Relaxed structures from a DFT study of Ni substituting for Al at the Σ5 (310)[001] symmetric tilt grain boundary in CsCl-type NiAl

They can include metastable forms and reference structures, such as a clean host or a free molecule. Learned potentials proposed many of the starting structures, and made any amorphous part.

A periodic cell (Al83Ni85), relaxed in r2SCAN with the first 24 atoms held:
168
Lattice="8.5913 0 0 0 9.056 0 0 0 26.1439" pbc="T T T"
Ni 0 1.01 0
Ni 2.864 1.01 0
Ni 5.728 1.01 0
Al 1.432 5.395 0
Al 4.296 5.395 0
Al 7.159 5.395 0
Ni 0 7.196 1.179
Ni 2.864 7.196 1.179
Ni 5.728 7.196 1.179
Al 1.432 2.71 1.275
Al 4.296 2.71 1.275
Al 7.159 2.71 1.275
Al 1.432 0.002 1.853
Al 4.296 0.002 1.853
Al 7.159 0.002 1.853
Al 1.432 0.002 24.291
Al 4.296 0.002 24.291
Al 7.159 0.002 24.291
Al 1.432 2.71 24.869
Al 4.296 2.71 24.869
Al 7.159 2.71 24.869
Ni 0 7.196 24.965
Ni 2.864 7.196 24.965
Ni 5.728 7.196 24.965
Ni 0.001 4.569 2.013
Ni 2.863 4.569 2.013
Ni 5.728 4.57 2.012
Al 1.432 6.34 2.919
Al 4.295 6.339 2.919
Al 7.161 6.339 2.919
Ni 0 1.767 2.971
Ni 2.864 1.767 2.971
Ni 5.728 1.766 2.971
Ni 0 8.172 3.742
Ni 2.866 8.172 3.741
Ni 5.729 8.17 3.742
Al 1.433 3.618 3.857
Al 4.297 3.618 3.856
Al 7.16 3.618 3.857
Al 1.433 0.887 4.743
Al 4.298 0.888 4.743
Al 7.159 0.888 4.743
Ni 0.003 5.435 4.736
Ni 2.864 5.435 4.736
Ni 5.729 5.436 4.731
Al 1.433 7.261 5.598
Al 4.296 7.259 5.6
Al 7.162 7.259 5.6
Ni 0.002 2.694 5.685
Ni 2.865 2.694 5.684
Ni 5.729 2.691 5.685
Al 4.295 4.519 6.546
Al 7.163 4.519 6.546
Ni 5.729 9.049 6.548
Ni 2.872 9.053 6.538
Ni 8.586 9.053 6.538
Al 1.433 4.522 6.556
Ni 0.009 6.34 7.411
Ni 2.858 6.34 7.412
Ni 5.729 6.341 7.402
Al 1.434 1.782 7.487
Al 4.293 1.783 7.494
Al 7.165 1.783 7.494
Ni 5.729 3.605 8.349
Al 1.435 8.16 8.316
Al 4.311 8.151 8.342
Al 7.149 8.152 8.342
Ni 0.01 3.608 8.36
Ni 2.857 3.608 8.361
Al 4.297 5.421 9.237
Al 7.163 5.421 9.237
Ni 0.014 0.865 9.343
Ni 2.853 0.865 9.344
Ni 5.73 0.879 9.347
Al 1.435 5.438 9.325
Ni 2.878 7.302 10.048
Ni 8.582 7.303 10.046
Al 1.434 2.689 10.17
Al 4.3 2.705 10.177
Al 7.161 2.706 10.177
Ni 5.731 7.25 10.162
Ni 2.883 4.429 11.086
Ni 8.579 4.43 11.086
Ni 5.731 4.515 11.088
Al 4.298 9.039 11.207
Al 7.163 9.038 11.207
Al 1.435 8.924 11.273
Al 4.162 6.345 11.802
Al 7.3 6.345 11.801
Ni 1.434 6.352 11.815
Ni 0.021 1.809 11.901
Ni 2.847 1.81 11.902
Ni 5.73 1.842 11.906
Al 1.436 3.711 13.037
Ni 5.731 8.024 13.037
Al 4.298 3.654 13.068
Al 7.166 3.654 13.068
Ni 2.946 8.11 13.118
Ni 8.516 8.11 13.119
Al 1.436 6.361 14.152
Ni 0.007 1.891 14.25
Ni 2.865 1.891 14.25
Ni 5.732 1.905 14.27
Al 4.315 6.367 14.339
Al 7.149 6.367 14.338
Al 1.436 0.022 14.895
Al 4.313 0.027 14.919
Al 7.149 0.027 14.919
Ni 0.006 4.517 15.055
Ni 2.865 4.517 15.055
Ni 5.732 4.509 15.074
Al 1.435 2.748 15.979
Al 4.292 2.744 15.989
Al 7.171 2.743 15.989
Ni 0.033 7.297 15.976
Ni 2.839 7.297 15.976
Ni 5.731 7.3 16.036
Ni 0.012 0.901 16.797
Ni 2.859 0.901 16.797
Ni 5.731 0.897 16.802
Al 1.435 5.459 16.877
Al 4.292 5.455 16.91
Al 7.169 5.456 16.91
Ni 0.008 3.644 17.798
Ni 2.862 3.644 17.798
Ni 5.731 3.638 17.794
Al 1.435 8.174 17.781
Al 4.285 8.175 17.782
Al 7.176 8.175 17.782
Al 1.434 1.806 18.652
Al 4.296 1.805 18.652
Al 7.165 1.805 18.652
Ni 0.009 6.37 18.729
Ni 2.86 6.37 18.729
Ni 5.73 6.376 18.733
Ni 0.005 0.009 19.585
Ni 2.862 0.009 19.585
Ni 5.729 0.009 19.579
Al 1.434 4.546 19.603
Al 4.298 4.546 19.603
Al 7.162 4.545 19.602
Ni 0.002 2.71 20.46
Ni 2.865 2.71 20.459
Ni 5.729 2.711 20.457
Al 1.433 7.277 20.543
Al 4.295 7.278 20.54
Al 7.163 7.278 20.54
Al 1.433 0.898 21.394
Al 4.298 0.897 21.391
Al 7.16 0.897 21.391
Ni 0.002 5.451 21.417
Ni 2.864 5.451 21.418
Ni 5.729 5.453 21.413
Al 1.433 3.627 22.289
Al 4.297 3.628 22.287
Al 7.16 3.627 22.287
Ni 0 8.181 22.401
Ni 2.865 8.181 22.401
Ni 5.728 8.181 22.4
Ni 2.865 1.772 23.168
Ni 5.728 1.771 23.168
Ni 8.59 1.772 23.168
Al 1.432 6.347 23.227
Al 4.297 6.348 23.226
Al 7.16 6.347 23.226
Ni 0 4.574 24.134
Ni 2.865 4.574 24.134
Ni 5.728 4.574 24.132

A periodic cell (Al83Ni85), relaxed in r2SCAN with the first 24 atoms held:
168
Lattice="8.5913 0 0 0 9.056 0 0 0 26.1439" pbc="T T T"
Ni 0 1.01 0
Ni 2.864 1.01 0
Ni 5.728 1.01 0
Al 1.432 5.395 0
Al 4.296 5.395 0
Al 7.159 5.395 0
Ni 0 7.196 1.179
Ni 2.864 7.196 1.179
Ni 5.728 7.196 1.179
Al 1.432 2.71 1.275
Al 4.296 2.71 1.275
Al 7.159 2.71 1.275
Al 1.432 0.002 1.853
Al 4.296 0.002 1.853
Al 7.159 0.002 1.853
Al 1.432 0.002 24.291
Al 4.296 0.002 24.291
Al 7.159 0.002 24.291
Al 1.432 2.71 24.869
Al 4.296 2.71 24.869
Al 7.159 2.71 24.869
Ni 0 7.196 24.965
Ni 2.864 7.196 24.965
Ni 5.728 7.196 24.965
Ni 2.866 4.572 2.01
Ni 5.728 4.573 2.012
Ni 8.589 4.572 2.01
Al 1.432 6.346 2.915
Al 4.296 6.348 2.915
Al 7.16 6.348 2.915
Ni 0.001 1.772 2.977
Ni 2.862 1.771 2.978
Ni 5.727 1.769 2.974
Ni 0.002 8.182 3.74
Ni 2.863 8.182 3.74
Ni 5.729 8.18 3.743
Al 1.433 3.628 3.855
Al 4.294 3.625 3.856
Al 7.162 3.625 3.856
Ni 2.868 5.456 4.721
Ni 5.729 5.454 4.727
Ni 8.59 5.456 4.722
Al 1.432 0.899 4.753
Al 4.293 0.897 4.75
Al 7.164 0.897 4.75
Al 1.433 7.278 5.598
Al 4.29 7.282 5.598
Al 7.168 7.282 5.598
Ni 0.01 2.703 5.692
Ni 2.857 2.703 5.693
Ni 5.729 2.702 5.679
Ni 5.729 0.005 6.547
Al 1.434 4.547 6.526
Al 4.304 4.542 6.53
Al 7.153 4.542 6.53
Ni 0.017 0.019 6.567
Ni 2.851 0.019 6.567
Ni 0.001 6.361 7.408
Ni 2.865 6.362 7.408
Ni 5.729 6.383 7.397
Al 4.3 1.794 7.487
Al 7.158 1.794 7.486
Al 1.434 1.832 7.562
Ni 2.902 3.656 8.302
Ni 8.555 3.656 8.3
Al 1.434 8.153 8.346
Ni 5.729 3.619 8.353
Al 4.298 8.177 8.352
Al 7.162 8.177 8.352
Al 1.434 5.38 9.239
Al 4.306 5.447 9.225
Al 7.154 5.447 9.225
Ni 0.004 0.862 9.339
Ni 2.864 0.862 9.339
Ni 5.73 0.903 9.348
Ni 1.434 2.749 10.067
Al 4.244 2.724 10.138
Al 7.217 2.725 10.137
Ni 0.009 7.278 10.112
Ni 2.861 7.28 10.113
Ni 5.731 7.303 10.129
Ni 0.009 4.488 11.073
Ni 2.861 4.488 11.071
Ni 5.731 4.469 11.05
Al 1.434 0.018 11.21
Al 4.288 0.015 11.241
Al 7.172 0.015 11.241
Al 1.435 6.349 11.805
Al 4.294 6.333 11.8
Al 7.167 6.334 11.8
Ni 0.047 1.894 11.855
Ni 2.821 1.894 11.855
Ni 5.73 1.891 11.861
Al 4.298 3.647 13.063
Al 7.165 3.647 13.063
Al 1.436 3.658 13.057
Ni 0.007 8.035 13.08
Ni 2.864 8.036 13.08
Ni 5.731 8.023 13.068
Ni 2.88 1.829 14.224
Ni 5.731 1.835 14.232
Ni 8.582 1.829 14.224
Al 1.436 6.33 14.352
Al 4.299 6.33 14.351
Al 7.164 6.331 14.351
Al 1.435 9.038 14.928
Al 4.302 9.031 14.931
Al 7.16 9.031 14.932
Ni 0.004 4.465 15.074
Ni 2.867 4.464 15.074
Ni 5.732 4.469 15.079
Al 1.435 2.691 15.963
Al 4.3 2.696 15.974
Al 7.162 2.695 15.974
Ni 0.004 7.271 16.047
Ni 2.867 7.271 16.047
Ni 5.731 7.267 16.049
Ni 0.002 0.868 16.803
Ni 2.869 0.868 16.803
Ni 5.731 0.868 16.805
Al 1.435 5.416 16.922
Al 4.297 5.417 16.923
Al 7.164 5.417 16.924
Ni 0.004 3.595 17.788
Ni 2.865 3.595 17.788
Ni 5.731 3.596 17.791
Al 1.435 8.152 17.812
Al 4.299 8.152 17.813
Al 7.162 8.152 17.813
Al 1.434 1.775 18.656
Al 4.298 1.775 18.658
Al 7.162 1.775 18.658
Ni 0.003 6.346 18.751
Ni 2.865 6.346 18.751
Ni 5.73 6.344 18.751
Al 1.434 4.515 19.603
Al 4.297 4.515 19.603
Al 7.162 4.515 19.603
Ni 0.002 9.046 19.61
Ni 2.866 9.046 19.61
Ni 5.729 9.045 19.612
Ni 0.002 2.688 20.461
Ni 2.865 2.687 20.461
Ni 5.729 2.688 20.462
Al 1.433 7.258 20.554
Al 4.297 7.258 20.554
Al 7.161 7.258 20.554
Al 1.433 0.886 21.405
Al 4.296 0.886 21.406
Al 7.161 0.886 21.405
Ni 0.002 5.433 21.413
Ni 2.865 5.433 21.414
Ni 5.729 5.433 21.414
Al 1.433 3.616 22.289
Al 4.296 3.616 22.289
Al 7.16 3.616 22.289
Ni 0.001 8.171 22.407
Ni 2.864 8.171 22.407
Ni 5.728 8.171 22.406
Ni 0 1.766 23.175
Ni 2.864 1.766 23.175
Ni 5.728 1.766 23.174
Al 1.432 6.338 23.229
Al 4.296 6.338 23.228
Al 7.16 6.338 23.228
Ni 0.001 4.569 24.133
Ni 2.864 4.569 24.133
Ni 5.728 4.569 24.133

A periodic cell (Al83Ni85), relaxed in r2SCAN with the first 24 atoms held:
168
Lattice="8.5913 0 0 0 9.056 0 0 0 26.1439" pbc="T T T"
Ni 0 1.01 0
Ni 2.864 1.01 0
Ni 5.728 1.01 0
Al 1.432 5.395 0
Al 4.296 5.395 0
Al 7.159 5.395 0
Ni 0 7.196 1.179
Ni 2.864 7.196 1.179
Ni 5.728 7.196 1.179
Al 1.432 2.71 1.275
Al 4.296 2.71 1.275
Al 7.159 2.71 1.275
Al 1.432 0.002 1.853
Al 4.296 0.002 1.853
Al 7.159 0.002 1.853
Al 1.432 0.002 24.291
Al 4.296 0.002 24.291
Al 7.159 0.002 24.291
Al 1.432 2.71 24.869
Al 4.296 2.71 24.869
Al 7.159 2.71 24.869
Ni 0 7.196 24.965
Ni 2.864 7.196 24.965
Ni 5.728 7.196 24.965
Ni -0.001 4.571 2.011
Ni 2.864 4.571 2.011
Ni 5.727 4.571 2.01
Al 1.432 6.342 2.916
Al 4.296 6.343 2.916
Al 7.16 6.343 2.916
Ni 0 1.768 2.972
Ni 2.863 1.768 2.972
Ni 5.727 1.768 2.973
Ni 0.001 8.176 3.738
Ni 2.864 8.176 3.739
Ni 5.728 8.176 3.739
Al 1.433 3.622 3.856
Al 4.296 3.621 3.855
Al 7.16 3.621 3.855
Al 1.433 0.892 4.745
Al 4.296 0.891 4.746
Al 7.16 0.891 4.746
Ni 0.001 5.443 4.726
Ni 2.866 5.443 4.726
Ni 5.729 5.444 4.729
Al 1.433 7.269 5.593
Al 4.296 7.27 5.595
Al 7.161 7.27 5.595
Ni 0.002 2.699 5.687
Ni 2.865 2.699 5.687
Ni 5.729 2.697 5.682
Ni 0.005 0.001 6.547
Ni 2.862 0.001 6.547
Al 1.433 4.531 6.54
Al 4.297 4.532 6.539
Al 7.161 4.532 6.539
Ni 5.729 9.054 6.55
Ni 0.002 6.361 7.397
Ni 2.865 6.361 7.397
Ni 5.729 6.365 7.404
Al 1.434 1.794 7.496
Al 4.295 1.786 7.49
Al 7.163 1.786 7.49
Ni 2.869 3.617 8.348
Ni 5.729 3.611 8.339
Ni 8.59 3.617 8.349
Al 1.435 8.16 8.346
Al 4.288 8.167 8.35
Al 7.172 8.167 8.35
Al 1.434 5.435 9.226
Al 4.306 5.445 9.223
Al 7.154 5.445 9.223
Ni 0.02 0.883 9.348
Ni 2.849 0.882 9.348
Ni 5.729 0.881 9.34
Ni 0.019 7.29 10.138
Ni 2.851 7.29 10.138
Ni 5.73 7.321 10.118
Al 4.301 2.705 10.159
Al 7.16 2.705 10.16
Al 1.435 2.756 10.198
Ni 2.936 4.495 11.027
Ni 8.526 4.494 11.027
Ni 5.731 4.482 11.078
Al 4.285 0.023 11.241
Al 7.175 0.024 11.241
Al 1.435 9.047 11.258
Al 1.435 6.239 11.823
Al 4.31 6.354 11.799
Al 7.151 6.354 11.799
Ni 0.026 1.881 11.902
Ni 2.843 1.882 11.9
Ni 5.73 1.885 11.906
Al 4.201 3.684 13.073
Al 7.263 3.685 13.074
Ni 1.436 3.868 13.072
Ni 0.009 8.007 13.073
Ni 2.861 8.006 13.074
Ni 5.731 8.07 13.073
Ni 0.026 1.878 14.246
Ni 2.844 1.878 14.245
Ni 5.732 1.882 14.241
Al 1.436 6.236 14.323
Al 4.311 6.352 14.347
Al 7.152 6.352 14.348
Al 4.286 0.022 14.906
Al 7.176 0.021 14.907
Al 1.435 9.045 14.89
Ni 2.936 4.492 15.119
Ni 5.732 4.48 15.069
Ni 8.526 4.493 15.12
Al 1.435 2.754 15.948
Al 4.301 2.703 15.986
Al 7.161 2.703 15.987
Ni 0.02 7.286 16.01
Ni 2.852 7.286 16.01
Ni 5.731 7.317 16.031
Ni 0.021 0.88 16.8
Ni 2.85 0.88 16.799
Ni 5.731 0.879 16.807
Al 1.435 5.432 16.92
Al 4.306 5.442 16.923
Al 7.155 5.442 16.924
Ni 0 3.615 17.798
Ni 2.87 3.615 17.798
Ni 5.73 3.61 17.806
Al 1.435 8.158 17.8
Al 4.288 8.165 17.796
Al 7.173 8.165 17.796
Al 1.434 1.792 18.65
Al 4.296 1.785 18.656
Al 7.164 1.785 18.656
Ni 0.002 6.359 18.75
Ni 2.866 6.359 18.75
Ni 5.729 6.363 18.742
Ni 0.005 -0.001 19.599
Ni 2.863 -0.001 19.599
Al 1.434 4.53 19.605
Al 4.297 4.53 19.607
Al 7.161 4.53 19.607
Ni 5.73 9.053 19.595
Ni 0.002 2.698 20.458
Ni 2.865 2.698 20.458
Ni 5.729 2.697 20.462
Al 1.433 7.267 20.552
Al 4.297 7.269 20.551
Al 7.161 7.269 20.551
Al 1.433 0.892 21.4
Al 4.297 0.891 21.399
Al 7.16 0.891 21.399
Ni 0.001 5.442 21.419
Ni 2.865 5.442 21.419
Ni 5.729 5.443 21.415
Al 1.433 3.621 22.289
Al 4.296 3.621 22.289
Al 7.161 3.621 22.289
Ni 0.001 8.176 22.405
Ni 2.864 8.176 22.405
Ni 5.728 8.176 22.405
Ni 0 1.769 23.171
Ni 2.864 1.769 23.171
Ni 5.728 1.77 23.171
Al 1.432 6.342 23.229
Al 4.297 6.343 23.228
Al 7.159 6.343 23.228
Ni 0 4.571 24.133
Ni 2.865 4.571 24.133
Ni 5.728 4.571 24.134

A periodic cell (Al83Ni85), relaxed in r2SCAN with the first 24 atoms held:
168
Lattice="8.5913 0 0 0 9.056 0 0 0 26.1439" pbc="T T T"
Ni 0 1.01 0
Ni 2.864 1.01 0
Ni 5.728 1.01 0
Al 1.432 5.395 0
Al 4.296 5.395 0
Al 7.159 5.395 0
Ni 0 7.196 1.179
Ni 2.864 7.196 1.179
Ni 5.728 7.196 1.179
Al 1.432 2.71 1.275
Al 4.296 2.71 1.275
Al 7.159 2.71 1.275
Al 1.432 0.002 1.853
Al 4.296 0.002 1.853
Al 7.159 0.002 1.853
Al 1.432 0.002 24.291
Al 4.296 0.002 24.291
Al 7.159 0.002 24.291
Al 1.432 2.71 24.869
Al 4.296 2.71 24.869
Al 7.159 2.71 24.869
Ni 0 7.196 24.965
Ni 2.864 7.196 24.965
Ni 5.728 7.196 24.965
Ni 0.001 4.57 2.01
Ni 2.863 4.57 2.01
Ni 5.728 4.569 2.012
Al 1.432 6.34 2.917
Al 4.296 6.341 2.916
Al 7.159 6.341 2.916
Ni -0.001 1.768 2.969
Ni 2.864 1.768 2.969
Ni 5.727 1.768 2.97
Ni 0.002 8.174 3.738
Ni 2.864 8.174 3.738
Ni 5.729 8.177 3.735
Al 1.433 3.621 3.856
Al 4.296 3.62 3.855
Al 7.16 3.62 3.855
Al 1.432 0.892 4.739
Al 4.292 0.891 4.74
Al 7.165 0.891 4.74
Ni 0 5.441 4.734
Ni 2.867 5.441 4.733
Ni 5.729 5.434 4.729
Al 1.433 7.266 5.595
Al 4.298 7.267 5.588
Al 7.16 7.268 5.588
Ni 2.869 2.697 5.681
Ni 5.729 2.691 5.689
Ni 8.59 2.697 5.681
Ni 5.729 0.005 6.521
Al 1.434 4.525 6.541
Al 4.298 4.521 6.543
Al 7.16 4.521 6.543
Ni 0.009 9.055 6.544
Ni 2.858 9.054 6.544
Ni 2.869 6.359 7.397
Ni 5.729 6.35 7.384
Ni 8.589 6.359 7.396
Al 1.434 1.789 7.48
Al 4.296 1.782 7.497
Al 7.162 1.781 7.497
Al 4.317 8.168 8.316
Al 7.143 8.168 8.316
Ni 0.002 3.607 8.35
Ni 2.866 3.606 8.351
Ni 5.729 3.602 8.367
Al 1.435 8.166 8.364
Al 1.435 5.427 9.216
Al 4.307 5.425 9.224
Al 7.153 5.425 9.224
Ni 0.008 0.869 9.326
Ni 2.86 0.87 9.326
Ni 5.729 0.88 9.362
Ni 2.921 7.259 10.043
Ni 8.54 7.259 10.043
Ni 5.731 7.313 10.119
Al 1.434 2.691 10.157
Al 4.28 2.708 10.188
Al 7.18 2.707 10.187
Ni 0.033 4.511 11.074
Ni 2.838 4.511 11.075
Ni 5.731 4.468 11.072
Ni 1.434 8.979 11.175
Al 4.219 9.042 11.221
Al 7.242 9.042 11.221
Al 1.435 6.495 11.748
Al 4.297 6.346 11.795
Al 7.165 6.346 11.795
Ni 0.058 1.837 11.898
Ni 2.81 1.836 11.899
Ni 5.73 1.812 11.898
Ni 5.731 8.061 13.036
Al 4.293 3.637 13.055
Al 7.17 3.637 13.055
Al 1.436 3.664 13.07
Ni 2.877 8.054 13.117
Ni 8.586 8.055 13.116
Ni 0.002 1.859 14.254
Ni 2.87 1.859 14.255
Ni 5.731 1.861 14.254
Al 1.436 6.343 14.324
Al 4.303 6.354 14.341
Al 7.16 6.354 14.341
Al 1.436 0.006 14.926
Al 4.309 9.053 14.931
Al 7.154 9.054 14.931
Ni 0.006 4.484 15.066
Ni 2.865 4.484 15.066
Ni 5.731 4.487 15.066
Al 1.435 2.717 15.986
Al 4.3 2.719 15.986
Al 7.162 2.719 15.986
Ni 0.007 7.289 16.029
Ni 2.864 7.289 16.028
Ni 5.731 7.279 16.052
Ni 0.002 0.886 16.811
Ni 2.869 0.886 16.811
Ni 5.731 0.884 16.814
Al 1.435 5.436 16.914
Al 4.296 5.434 16.917
Al 7.165 5.434 16.917
Ni 0.003 3.619 17.796
Ni 2.866 3.619 17.796
Ni 5.73 3.619 17.798
Al 1.435 8.166 17.803
Al 4.296 8.165 17.807
Al 7.165 8.165 17.807
Al 1.434 1.792 18.661
Al 4.298 1.792 18.662
Al 7.162 1.792 18.662
Ni 0.005 6.359 18.744
Ni 2.864 6.359 18.744
Ni 5.73 6.358 18.746
Ni 0.004 0.001 19.604
Ni 2.864 0.001 19.604
Ni 5.729 0.001 19.603
Al 1.434 4.531 19.606
Al 4.296 4.531 19.606
Al 7.163 4.531 19.606
Ni 0.002 2.7 20.465
Ni 2.865 2.7 20.465
Ni 5.729 2.7 20.464
Al 1.433 7.268 20.551
Al 4.296 7.268 20.55
Al 7.162 7.268 20.55
Al 1.433 0.893 21.404
Al 4.297 0.893 21.403
Al 7.16 0.893 21.403
Ni 0.002 5.442 21.418
Ni 2.864 5.442 21.418
Ni 5.729 5.444 21.414
Al 1.433 3.623 22.292
Al 4.297 3.623 22.291
Al 7.16 3.623 22.291
Ni 0.001 8.175 22.405
Ni 2.864 8.176 22.405
Ni 5.728 8.176 22.405
Ni 0 1.769 23.174
Ni 2.864 1.769 23.174
Ni 5.728 1.77 23.174
Al 1.432 6.343 23.229
Al 4.296 6.343 23.228
Al 7.16 6.342 23.228
Ni 0 4.572 24.137
Ni 2.864 4.572 24.136
Ni 5.727 4.572 24.134

A slab (Al83Ni85, net moment 1.6 μB), relaxed in r2SCAN with the first 24 atoms held:
168
Lattice="8.5913 0 0 0 9.056 0 0 0 38.56" pbc="T T F"
Al 1.433 8.987 15.665
Al 4.297 8.987 15.665
Al 7.16 8.987 15.665
Al 1.433 2.622 16.239
Al 4.297 2.622 16.239
Al 7.16 2.622 16.239
Ni 0.001 7.125 16.329
Ni 2.865 7.125 16.329
Ni 5.728 7.125 16.329
Ni 0.001 0.925 17.533
Ni 2.865 0.925 17.533
Ni 5.728 0.925 17.533
Al 1.433 5.325 17.505
Al 4.297 5.325 17.505
Al 7.16 5.325 17.505
Ni 0.001 7.131 18.692
Ni 2.865 7.131 18.692
Ni 5.728 7.131 18.692
Al 1.433 2.632 18.786
Al 4.297 2.632 18.786
Al 7.16 2.632 18.786
Al 1.433 8.985 19.389
Al 4.297 8.985 19.389
Al 7.16 8.985 19.389
Al 4.311 8.827 6.508
Al 7.148 8.827 6.507
Ni 0.014 4.598 6.667
Ni 2.852 4.597 6.667
Ni 5.729 4.584 6.651
Al 1.435 8.784 6.69
Al 4.306 2.736 7.246
Al 7.152 2.736 7.246
Al 1.434 2.741 7.255
Ni 2.934 7.109 7.397
Ni 5.73 7.142 7.438
Ni 8.526 7.108 7.397
Ni 2.925 0.929 8.104
Ni 8.535 0.929 8.103
Ni 5.729 0.866 8.173
Al 1.434 5.448 8.364
Al 4.308 5.361 8.361
Al 7.151 5.361 8.361
Ni 0.018 3.502 9.212
Ni 2.848 3.502 9.212
Ni 5.729 3.497 9.222
Ni 1.432 8.107 9.156
Al 4.237 8.091 9.178
Al 7.223 8.091 9.178
Al 1.434 1.599 9.98
Al 4.292 1.699 10.035
Al 7.168 1.698 10.035
Ni 2.869 6.284 10.155
Ni 5.73 6.306 10.151
Ni 8.589 6.284 10.155
Al 1.433 4.432 10.987
Al 4.291 4.444 10.989
Al 7.168 4.443 10.989
Ni 2.879 8.949 11.023
Ni 8.579 8.949 11.025
Ni 5.73 8.956 10.981
Ni 0.019 2.59 11.836
Ni 2.849 2.59 11.835
Ni 5.729 2.607 11.85
Al 1.433 7.19 11.905
Al 4.303 7.177 11.947
Al 7.155 7.177 11.947
Al 1.433 0.802 12.784
Al 4.296 0.803 12.775
Al 7.162 0.803 12.775
Ni 5.729 5.348 12.799
Ni 0.009 5.358 12.797
Ni 2.857 5.358 12.796
Al 1.433 3.537 13.664
Al 4.29 3.539 13.66
Al 7.168 3.539 13.66
Ni 0.004 8.094 13.78
Ni 2.863 8.093 13.78
Ni 5.729 8.098 13.784
Ni 0 1.693 14.536
Ni 2.866 1.693 14.536
Ni 5.729 1.695 14.527
Al 1.433 6.26 14.602
Al 4.297 6.256 14.605
Al 7.161 6.256 14.606
Ni 0.003 4.486 15.506
Ni 2.863 4.486 15.506
Ni 5.729 4.482 15.503
Ni 0.001 4.506 19.499
Ni 2.865 4.506 19.499
Ni 5.729 4.507 19.501
Al 1.433 6.271 20.427
Al 4.297 6.271 20.428
Al 7.161 6.271 20.428
Ni 0.001 1.699 20.488
Ni 2.865 1.698 20.488
Ni 5.728 1.699 20.488
Al 1.433 3.563 21.346
Al 4.297 3.563 21.346
Al 7.161 3.563 21.346
Ni 0.002 8.091 21.275
Ni 2.865 8.091 21.275
Ni 5.729 8.091 21.275
Ni 0.002 5.372 22.236
Ni 2.865 5.372 22.236
Ni 5.729 5.372 22.235
Al 1.433 0.815 22.255
Al 4.297 0.815 22.255
Al 7.161 0.815 22.255
Ni 0.002 2.646 23.15
Ni 2.866 2.646 23.15
Ni 5.73 2.645 23.15
Al 1.434 7.182 23.131
Al 4.298 7.182 23.131
Al 7.162 7.182 23.131
Al 1.434 4.465 24.049
Al 4.298 4.465 24.049
Al 7.162 4.465 24.049
Ni 0.002 8.976 24.061
Ni 2.866 8.976 24.061
Ni 5.73 8.976 24.061
Al 1.435 1.745 24.947
Al 4.298 1.745 24.947
Al 7.162 1.745 24.947
Ni 0.003 6.267 24.963
Ni 2.866 6.267 24.963
Ni 5.73 6.267 24.962
Ni 0.003 3.558 25.852
Ni 2.866 3.558 25.852
Ni 5.73 3.558 25.852
Al 1.435 8.074 25.863
Al 4.299 8.074 25.863
Al 7.162 8.074 25.863
Ni 0.003 0.861 26.748
Ni 2.867 0.861 26.748
Ni 5.731 0.861 26.748
Al 1.435 5.35 26.797
Al 4.299 5.35 26.797
Al 7.162 5.35 26.797
Al 1.435 2.68 27.668
Al 4.299 2.68 27.668
Al 7.163 2.68 27.668
Ni 0.004 7.145 27.663
Ni 2.867 7.145 27.663
Ni 5.731 7.145 27.663
Al 1.435 8.985 28.521
Al 4.299 8.985 28.521
Al 7.163 8.985 28.521
Ni 0.004 4.47 28.677
Ni 2.867 4.47 28.677
Ni 5.731 4.47 28.677
Ni 0.004 1.727 29.399
Ni 2.867 1.727 29.399
Ni 5.731 1.727 29.4
Al 1.435 6.291 29.571
Al 4.299 6.291 29.571
Al 7.163 6.291 29.571
Ni 0.003 8.132 30.232
Ni 2.867 8.132 30.232
Ni 5.731 8.132 30.232
Al 1.435 3.509 30.443
Al 4.299 3.509 30.443
Al 7.163 3.509 30.443
Al 1.436 0.711 31.293
Al 4.3 0.711 31.293
Al 7.163 0.71 31.293
Ni 0.004 2.461 32.031
Ni 2.867 2.462 32.031
Ni 5.731 2.461 32.031
